Relaxed structures: PbO on HfS2

In the stack, the two sheets are strained by up to about 3% to share a cell.

The stack (Hf20O28Pb28S40), relaxed in r2SCAN+rVV10:
116
Lattice="14.3627 0 0 -5.4536 15.5088 0 0 0 22.7773" pbc="T T F"
S 1.793 1.033 6.98
S 5.383 1.034 6.98
S 8.97 1.031 6.976
S 12.567 1.034 6.978
S -0.016 4.135 6.98
S 3.574 4.135 6.98
S 7.162 4.133 6.977
S 10.757 4.135 6.977
S -1.824 7.237 6.98
S 1.766 7.237 6.981
S 5.355 7.236 6.978
S 8.947 7.236 6.977
S -3.632 10.339 6.98
S -0.043 10.338 6.981
S 3.547 10.339 6.979
S 7.136 10.337 6.976
S -1.852 13.44 6.981
S 1.738 13.441 6.979
S 5.326 13.438 6.976
S 8.922 13.441 6.979
Hf 3.59 0 8.439
Hf 7.184 0.001 8.433
Hf 10.773 0 8.434
Hf 14.36 0 8.435
Hf 1.78 3.101 8.439
Hf 5.375 3.103 8.434
Hf 8.965 3.101 8.433
Hf 12.551 3.102 8.435
Hf -0.029 6.202 8.439
Hf 3.565 6.205 8.435
Hf 7.157 6.203 8.433
Hf 10.742 6.204 8.435
Hf -1.838 9.304 8.438
Hf 1.755 9.306 8.436
Hf 5.348 9.306 8.433
Hf 8.934 9.306 8.434
Hf -3.647 12.406 8.436
Hf -0.054 12.408 8.438
Hf 3.539 12.408 8.433
Hf 7.126 12.407 8.434
S -0.011 2.069 9.908
S 3.581 2.069 9.901
S 7.171 2.07 9.904
S 10.761 2.068 9.884
S 1.771 5.171 9.904
S 5.362 5.173 9.902
S 8.954 5.168 9.888
S 12.542 5.171 9.904
S -0.037 8.273 9.906
S 3.554 8.275 9.9
S 7.146 8.27 9.893
S 10.732 8.273 9.898
S -1.846 11.374 9.908
S 1.745 11.376 9.899
S 5.336 11.372 9.9
S 8.923 11.375 9.89
S -3.655 14.476 9.909
S -0.064 14.477 9.899
S 3.526 14.475 9.903
S 7.114 14.476 9.885
Pb 7.488 0.169 13.367
Pb 1.973 1.278 13.366
Pb 10.817 2.389 13.384
Pb 5.295 3.49 13.367
Pb -0.218 4.6 13.366
Pb 8.619 5.713 13.381
Pb 3.1 6.814 13.369
Pb -2.411 7.922 13.371
Pb 6.423 9.036 13.375
Pb 0.905 10.138 13.369
Pb 9.758 11.246 13.377
Pb 4.229 12.357 13.369
Pb -1.289 13.463 13.367
Pb 7.561 14.572 13.383
O 0.31 0.17 14.566
O 11.912 0.724 14.568
O 9.155 1.279 14.564
O 6.396 1.832 14.571
O 3.634 2.384 14.563
O 0.875 2.938 14.569
O 12.479 3.494 14.565
O 9.717 4.049 14.569
O 6.96 4.601 14.564
O 4.202 5.154 14.569
O 1.439 5.708 14.564
O -1.319 6.26 14.569
O 10.284 6.817 14.564
O 7.523 7.373 14.57
O 4.765 7.924 14.564
O 2.005 8.478 14.569
O -0.755 9.032 14.565
O 10.85 9.583 14.57
O 8.091 10.14 14.564
O 5.329 10.697 14.57
O 2.57 11.248 14.563
O -0.19 11.802 14.569
O -2.95 12.355 14.567
O 8.654 12.907 14.568
O 5.897 13.464 14.564
O 3.136 14.019 14.571
O 0.374 14.57 14.562
O -2.385 15.125 14.569
Pb 4.732 0.724 15.757
Pb 13.578 1.834 15.757
Pb 8.053 2.938 15.756
Pb 2.538 4.047 15.757
Pb 11.383 5.157 15.758
Pb 5.859 6.262 15.756
Pb 0.343 7.37 15.757
Pb 9.187 8.479 15.758
Pb 3.665 9.586 15.756
Pb -1.85 10.694 15.757
Pb 6.991 11.801 15.757
Pb 1.472 12.91 15.757
Pb -4.043 14.018 15.757
Pb 4.795 15.123 15.757
